Relaxed structures: Im-3m Nb(110) on P2/c YTaO4(010)

7 cells of Nb(110) on 2 of YTaO4(010), with [1-13] along [001]; the film is strained by +3.4% and −3.3% in the plane and −0.4% along its normal. The learned potential PET-MAD placed the film on the substrate, for up to three pairs of terminations. DFT then relaxed up to 6 Å on each side of the interface, with the rest of the substrate held and the rest of the film rigid, and the same atoms of each slab alone.

The interface (Nb35O64Ta16Y16), relaxed in r2SCAN+rVV10:
131
Lattice="0.6015 5.2583 0 -10.2164 0 0 0 0 46.08" pbc="T T F"
O -6.535 0.232 7.105
O -1.427 0.232 7.105
O -8.489 2.405 7.103
O -3.381 2.405 7.103
Y -4.659 3.946 8.059
Y 0.45 3.946 8.059
Ta -7.515 1.316 8.217
Ta -2.406 1.316 8.217
O -8.877 0.078 8.962
O -3.769 0.078 8.962
O -6.148 2.553 8.964
O -1.04 2.553 8.964
O -8.536 2.687 9.768
O -3.428 2.687 9.768
O -5.889 5.2 9.768
O -0.78 5.2 9.768
Ta -7.212 3.943 10.462
Ta -2.104 3.943 10.462
Y -4.958 1.315 10.816
Y 0.15 1.315 10.816
O -6.039 3.128 11.65
O -0.931 3.128 11.65
O -8.385 4.76 11.648
O -3.277 4.76 11.648
O -6.33 0.522 12.553
O -1.222 0.522 12.553
O -8.694 2.107 12.553
O -3.585 2.107 12.553
Y -4.657 3.944 13.38
Y 0.451 3.944 13.38
Ta -7.512 1.315 13.766
Ta -2.404 1.315 13.766
O -8.843 0.04 14.487
O -3.735 0.04 14.487
O -6.181 2.59 14.487
O -1.073 2.59 14.487
O -8.543 2.669 15.162
O -3.434 2.669 15.162
O -5.88 5.219 15.162
O -0.772 5.219 15.162
Ta -7.211 3.944 15.883
Ta -2.103 3.944 15.883
Y -4.958 1.315 16.269
Y 0.15 1.315 16.269
O -6.03 3.151 17.096
O -0.921 3.151 17.096
O -8.393 4.736 17.096
O -3.285 4.736 17.096
O -6.33 0.522 17.985
O -1.222 0.522 17.985
O -8.694 2.107 17.985
O -3.585 2.107 17.985
Y -4.657 3.944 18.812
Y 0.451 3.944 18.812
Ta -7.512 1.315 19.198
Ta -2.404 1.315 19.198
O -8.843 0.04 19.919
O -3.735 0.04 19.919
O -6.181 2.59 19.919
O -1.073 2.59 19.919
O -8.543 2.669 20.594
O -3.434 2.669 20.594
O -5.88 5.219 20.594
O -0.772 5.219 20.594
Ta -7.211 3.944 21.314
Ta -2.103 3.944 21.314
Y -4.958 1.315 21.701
Y 0.15 1.315 21.701
O -6.03 3.151 22.528
O -0.921 3.151 22.528
O -8.393 4.736 22.528
O -3.285 4.736 22.528
O -6.314 0.539 23.427
O -1.209 0.535 23.42
O -8.711 2.105 23.437
O -3.578 2.086 23.413
Y -4.622 3.94 24.235
Y 0.413 3.942 24.26
Ta -7.519 1.314 24.623
Ta -2.393 1.315 24.642
O -6.178 2.611 25.343
O -8.225 5.252 25.331
O -3.707 0.05 25.387
O -1.081 2.563 25.41
O -3.451 2.735 25.971
O -0.758 5.145 25.992
O -5.873 5.205 26.004
O -8.498 2.599 26.076
Ta -7.183 3.959 26.745
Y -4.914 1.327 26.875
Y 0.114 1.274 26.932
Ta -2.126 3.95 26.933
O -0.587 3.159 27.935
O -8.625 4.665 27.896
O -3.758 4.663 27.857
O -6.129 2.833 28.106
Nb -4.381 3.363 29.479
Nb -7.298 4.171 29.527
Nb 0.009 4.634 29.467
Nb -3.32 0.275 29.598
Nb -1.714 2.42 29.629
Nb -6.328 1.22 29.707
Nb -9.036 1.785 30
Nb -1.141 0.944 31.919
Nb -3.926 1.774 31.909
Nb -6.728 2.521 31.94
Nb -2.242 3.982 31.914
Nb -5.008 4.788 31.898
Nb -8.467 0.249 31.974
Nb -9.636 3.256 31.952
Nb -3.375 0.232 34.244
Nb -6.208 0.983 34.244
Nb -9.041 1.734 34.244
Nb -1.657 2.485 34.244
Nb -4.49 3.237 34.244
Nb -7.324 3.988 34.244
Nb 0.06 4.739 34.244
Nb -8.481 0.232 36.576
Nb -1.098 0.983 36.576
Nb -3.931 1.734 36.576
Nb -6.764 2.485 36.576
Nb -9.597 3.237 36.576
Nb -2.214 3.988 36.576
Nb -5.047 4.739 36.576
Nb -3.372 0.229 38.798
Nb -6.205 0.98 38.798
Nb -9.038 1.731 38.798
Nb -1.654 2.482 38.798
Nb -4.487 3.234 38.798
Nb -7.321 3.985 38.798
Nb 0.063 4.736 38.798

The strained slab of Im-3m Nb(110) alone (Nb35), relaxed in r2SCAN+rVV10:
35
Lattice="0.6015 5.2583 0 -10.2164 0 0 0 0 22.4" pbc="T T F"
Nb -3.332 0.275 6.645
Nb -6.167 1.028 6.648
Nb -9.001 1.777 6.645
Nb -1.614 2.529 6.644
Nb -4.448 3.28 6.645
Nb -7.283 4.033 6.647
Nb 0.101 4.782 6.647
Nb -8.444 0.28 8.872
Nb -1.061 1.03 8.871
Nb -3.893 1.783 8.871
Nb -6.727 2.535 8.871
Nb -9.56 3.284 8.872
Nb -2.177 4.035 8.872
Nb -5.009 4.787 8.87
Nb -3.339 0.282 11.203
Nb -6.172 1.033 11.203
Nb -9.005 1.785 11.203
Nb -1.622 2.536 11.203
Nb -4.455 3.287 11.203
Nb -7.288 4.038 11.203
Nb 0.096 4.789 11.203
Nb -8.445 0.282 13.534
Nb -1.062 1.033 13.534
Nb -3.895 1.785 13.534
Nb -6.728 2.536 13.534
Nb -9.561 3.287 13.534
Nb -2.178 4.038 13.534
Nb -5.011 4.789 13.534
Nb -3.336 0.279 15.756
Nb -6.169 1.03 15.756
Nb -9.002 1.782 15.756
Nb -1.619 2.533 15.756
Nb -4.452 3.284 15.756
Nb -7.285 4.035 15.756
Nb 0.099 4.786 15.756
